Relaxed structures from a DFT study of these cases:
- pseudomorphic V on Ni(100)
- V (Im-3m)

They can include metastable forms and reference structures, such as a clean host or a free molecule. Learned potentials proposed many of the starting structures, and made any amorphous part.

Whole layers (Ni9V, net moment 6.3 μB), relaxed in r2SCAN+rVV10 with the first 2 atoms held:
10
Lattice="2.4508 0 0 0 2.4508 0 0 0 35.9" pbc="T T F"
Ni 0 0 2
Ni 1.225 1.225 3.733
Ni 0 0 5.479
Ni 1.225 1.225 7.213
Ni 0 0 8.944
Ni 1.225 1.225 10.679
Ni 0 0 12.413
Ni 1.225 1.225 14.132
Ni 0 0 15.886
V 1.225 1.225 17.732

Whole layers (Ni9V, net moment 5.1 μB), relaxed in PBEsol with the first 2 atoms held:
10
Lattice="2.4489 0 0 0 2.4489 0 0 0 35.872" pbc="T T F"
Ni 0 0 1.998
Ni 1.224 1.224 3.73
Ni 0 0 5.468
Ni 1.224 1.224 7.202
Ni 0 0 8.935
Ni 1.224 1.224 10.666
Ni 0 0 12.395
Ni 1.224 1.224 14.117
Ni 0 0 15.876
V 1.224 1.224 17.699

Whole layers (Ni9V, net moment 5.1 μB), relaxed in rev-vdW-DF2 with the first 2 atoms held:
10
Lattice="2.473 0 0 0 2.473 0 0 0 36.2253" pbc="T T F"
Ni 0 0 2.018
Ni 1.236 1.236 3.767
Ni 0 0 5.522
Ni 1.236 1.236 7.274
Ni 0 0 9.024
Ni 1.236 1.236 10.773
Ni 0 0 12.519
Ni 1.236 1.236 14.258
Ni 0 0 16.037
V 1.236 1.236 17.872

Whole layers (Ni9V, net moment 5.5 μB), relaxed in RPBE with the first 2 atoms held:
10
Lattice="2.5128 0 0 0 2.5128 0 0 0 36.8083" pbc="T T F"
Ni 0 0 2.051
Ni 1.256 1.256 3.827
Ni 0 0 5.612
Ni 1.256 1.256 7.39
Ni 0 0 9.168
Ni 1.256 1.256 10.945
Ni 0 0 12.719
Ni 1.256 1.256 14.483
Ni 0 0 16.293
V 1.256 1.256 18.144

Whole layers (Ni9V2, net moment 6.1 μB), relaxed in r2SCAN+rVV10 with the first 2 atoms held:
11
Lattice="2.4508 0 0 0 2.4508 0 0 0 35.9" pbc="T T F"
Ni 0 0 2
Ni 1.225 1.225 3.733
Ni 0 0 5.479
Ni 1.226 1.226 7.213
Ni 0 0 8.944
Ni 1.226 1.226 10.679
Ni 0 0 12.415
Ni 1.226 1.226 14.133
Ni 0 0 15.888
V 1.226 1.226 17.78
V 0 0 19.844

Whole layers (Ni9V2, net moment 5.1 μB), relaxed in PBEsol with the first 2 atoms held:
11
Lattice="2.4489 0 0 0 2.4489 0 0 0 35.872" pbc="T T F"
Ni 0 0 1.998
Ni 1.224 1.224 3.73
Ni 0 0 5.468
Ni 1.224 1.224 7.203
Ni 0 0 8.936
Ni 1.225 1.225 10.668
Ni 0 0 12.4
Ni 1.225 1.225 14.124
Ni 0 0 15.886
V 1.225 1.225 17.752
V 0 0 19.797

Whole layers (Ni9V2, net moment 5.1 μB), relaxed in rev-vdW-DF2 with the first 2 atoms held:
11
Lattice="2.473 0 0 0 2.473 0 0 0 36.2253" pbc="T T F"
Ni 0 0 2.018
Ni 1.236 1.236 3.767
Ni 0 0 5.522
Ni 1.236 1.236 7.272
Ni 0 0 9.022
Ni 1.236 1.236 10.77
Ni 0 0 12.518
Ni 1.236 1.236 14.255
Ni 0 0 16.036
V 1.236 1.236 17.91
V 0 0 19.964

Whole layers (Ni9V2, net moment 5.4 μB), relaxed in RPBE with the first 2 atoms held:
11
Lattice="2.5128 0 0 0 2.5128 0 0 0 36.8083" pbc="T T F"
Ni 0 0 2.051
Ni 1.256 1.256 3.827
Ni 0 0 5.611
Ni 1.256 1.256 7.39
Ni 0 0 9.168
Ni 1.257 1.257 10.944
Ni 0 0 12.722
Ni 1.257 1.257 14.486
Ni 0 0 16.296
V 1.257 1.257 18.197
V 0 0 20.264

Whole layers (Ni9V3, net moment 6.5 μB), relaxed in r2SCAN+rVV10 with the first 2 atoms held:
12
Lattice="2.4508 0 0 0 2.4508 0 0 0 35.9" pbc="T T F"
Ni 0 0 2
Ni 1.225 1.225 3.733
Ni 0 0 5.479
Ni 1.225 1.225 7.212
Ni 0 0 8.943
Ni 1.225 1.225 10.678
Ni 0 0 12.412
Ni 1.225 1.225 14.132
Ni 0 0 15.881
V 1.225 1.225 17.779
V 2.45 2.45 19.956
V 1.225 1.225 22.095

Whole layers (Ni9V3, net moment 5.2 μB), relaxed in PBEsol with the first 2 atoms held:
12
Lattice="2.4489 0 0 0 2.4489 0 0 0 35.872" pbc="T T F"
Ni 0 0 1.998
Ni 1.224 1.224 3.73
Ni 0 0 5.467
Ni 1.224 1.224 7.201
Ni 0 0 8.933
Ni 1.224 1.224 10.664
Ni 0 0 12.394
Ni 1.224 1.224 14.117
Ni 0 0 15.872
V 1.224 1.224 17.746
V 0 0 19.906
V 1.224 1.224 22.023

Whole layers (Ni9V3, net moment 5.2 μB), relaxed in rev-vdW-DF2 with the first 2 atoms held:
12
Lattice="2.473 0 0 0 2.473 0 0 0 36.2253" pbc="T T F"
Ni 0 0 2.018
Ni 1.236 1.236 3.767
Ni 0 0 5.523
Ni 1.236 1.236 7.274
Ni 2.473 2.473 9.025
Ni 1.236 1.236 10.774
Ni 2.472 2.472 12.522
Ni 1.236 1.236 14.262
Ni 2.472 2.472 16.038
V 1.236 1.236 17.922
V 2.472 2.472 20.087
V 1.235 1.235 22.212

Whole layers (Ni9V3, net moment 5.6 μB), relaxed in RPBE with the first 2 atoms held:
12
Lattice="2.5128 0 0 0 2.5128 0 0 0 36.8083" pbc="T T F"
Ni 0 0 2.051
Ni 1.256 1.256 3.827
Ni 0 0 5.611
Ni 1.256 1.256 7.389
Ni 0 0 9.166
Ni 1.256 1.256 10.942
Ni 0 0 12.718
Ni 1.256 1.256 14.483
Ni 0 0 16.286
V 1.256 1.256 18.196
V 0 0 20.384
V 1.256 1.256 22.524

Whole layers (Ni9V, net moment 5.7 μB), relaxed in r2SCAN+rVV10 with the first 2 atoms held:
10
Lattice="2.4508 0 0 0 2.4508 0 0 0 35.9" pbc="T T F"
Ni 0 0 2
Ni 1.225 1.225 3.733
Ni 0 0 5.478
Ni 1.225 1.225 7.211
Ni 0 0 8.945
Ni 1.225 1.225 10.677
Ni 0 0 12.396
Ni 1.225 1.225 14.156
V 0 0 16.017
Ni 1.225 1.225 17.791

Whole layers (Ni9V, net moment 4.6 μB), relaxed in PBEsol with the first 2 atoms held:
10
Lattice="2.4489 0 0 0 2.4489 0 0 0 35.872" pbc="T T F"
Ni 0 0 1.998
Ni 1.224 1.224 3.73
Ni 0 0 5.467
Ni 1.224 1.224 7.201
Ni 0 0 8.934
Ni 1.224 1.224 10.661
Ni 0 0 12.383
Ni 1.224 1.224 14.148
V 0 0 15.988
Ni 1.224 1.224 17.746

Whole layers (Ni9V, net moment 4.6 μB), relaxed in rev-vdW-DF2 with the first 2 atoms held:
10
Lattice="2.473 0 0 0 2.473 0 0 0 36.2253" pbc="T T F"
Ni 0 0 2.018
Ni 1.236 1.236 3.767
Ni 0 0 5.521
Ni 1.236 1.236 7.273
Ni 0 0 9.022
Ni 1.236 1.236 10.767
Ni 0 0 12.505
Ni 1.236 1.236 14.29
V 0 0 16.138
Ni 1.236 1.236 17.909

Whole layers (Ni9V, net moment 4.9 μB), relaxed in RPBE with the first 2 atoms held:
10
Lattice="2.5128 0 0 0 2.5128 0 0 0 36.8083" pbc="T T F"
Ni 0 0 2.051
Ni 1.256 1.256 3.827
Ni 0 0 5.61
Ni 1.256 1.256 7.389
Ni 0 0 9.166
Ni 1.256 1.256 10.939
Ni 0 0 12.702
Ni 1.256 1.256 14.517
V 0 0 16.386
Ni 1.256 1.256 18.172
